Relaxed structures: amorphous Zr88La12 oxide

A learned potential made each cell by melting and quenching, and DFT then relaxed it at 0 K.

A cell of the glass, with its volume free (La4O66Zr30), relaxed in r2SCAN+rVV10:
100
Lattice="10.8156 0 0 0 10.8156 0 0 0 10.8156" pbc="T T T"
O 6.977 4.125 0.122
O 4.283 3.981 0.218
O 10.375 6.132 0.152
Zr 3.94 10.725 0.411
O 5.651 1.205 0.548
Zr 9.216 7.841 0.517
O 1.022 1.44 0.688
Zr 2.232 2.955 0.678
O 8.851 0.869 0.767
Zr 8.47 2.891 1.007
Zr 1.422 5.975 1.031
O 7.541 6.562 1.007
O 7.718 9.214 1.245
Zr 5.704 7.629 1.621
O 5.018 9.529 1.671
O 2.498 10.213 1.803
O 0.919 4.091 1.886
O 3.193 5.267 1.895
O 9.088 4.572 2.147
O 3.374 2.323 2.234
Zr 4.997 3.885 2.22
O 6.779 2.926 2.492
O 5.814 5.636 2.562
O 9.324 7.509 2.638
O 1.337 6.978 2.689
La 0.473 0.585 2.833
O 4.085 7.609 2.909
O 9.451 2.292 2.959
Zr 7.91 5.864 3.076
Zr 8.186 9.376 3.409
Zr 3.493 9.533 3.438
O 7.321 0.326 3.483
O 6.851 7.739 3.491
Zr 10.595 4.008 3.561
O 4.568 0.412 3.759
Zr 3.197 6.035 3.815
O 10.187 9.534 3.82
O 3.989 4.045 4.072
Zr 0.082 7.525 4.134
Zr 3.355 1.974 4.346
Zr 7.751 2.469 4.292
O 1.153 2.631 4.282
O 2.202 0.145 4.421
O 9.722 5.758 4.458
O 7.374 4.541 4.638
O 2.062 8.43 4.642
O 1.508 5.726 4.973
O 5.551 2.161 5.132
Zr 6.046 0.088 5.202
O 9.576 3.253 5.314
O 4.594 6.282 5.335
O 4.834 9.191 5.301
O 7.563 9.229 5.42
Zr 6.079 7.608 5.626
O 7.897 1.067 5.762
O 0.244 0.529 6.005
O 0.058 7.948 6.147
Zr 1.465 9.744 6.186
O 2.838 2.593 6.305
O 7.819 6.663 6.346
Zr 0.382 2.41 6.439
La 5.06 4.165 6.416
Zr 8.716 4.858 6.453
Zr 1.546 6.391 6.942
O 7.314 3.495 7.002
O 3.148 10.679 7.023
O 0.067 4.657 7.197
O 5.952 10.809 7.289
O 2.529 8.184 7.537
La 8.911 8.652 7.534
O 5.696 7.844 7.616
Zr 7.617 1.553 7.678
O 9.551 2.066 7.761
O 3.076 5.399 7.828
Zr 4.606 9.422 8.036
Zr 3.105 1.562 8.056
O 5.013 2.357 8.073
O 0.342 9.757 8.115
O 1.246 2.158 8.379
O 8.647 5.209 8.612
O 0.436 6.827 8.607
O 5.528 4.863 8.865
O 8.289 10.541 8.921
Zr 10.513 4.826 9.279
Zr 1.394 8.563 9.4
O 8.207 7.666 9.582
O 2.937 9.942 9.589
La 10.419 0.853 9.657
O 7.387 1.938 9.726
Zr 3.743 5.6 9.723
O 5.459 9.899 9.837
Zr 5.557 2.792 9.947
Zr 7.041 5.891 9.873
O 3.479 1.756 10.121
O 1.823 4.578 10.185
O 9.905 3.292 10.439
O 2.508 7.124 10.501
O 5.24 6.832 10.577
Zr 7.187 10.761 10.706
O 10.737 9.073 10.765
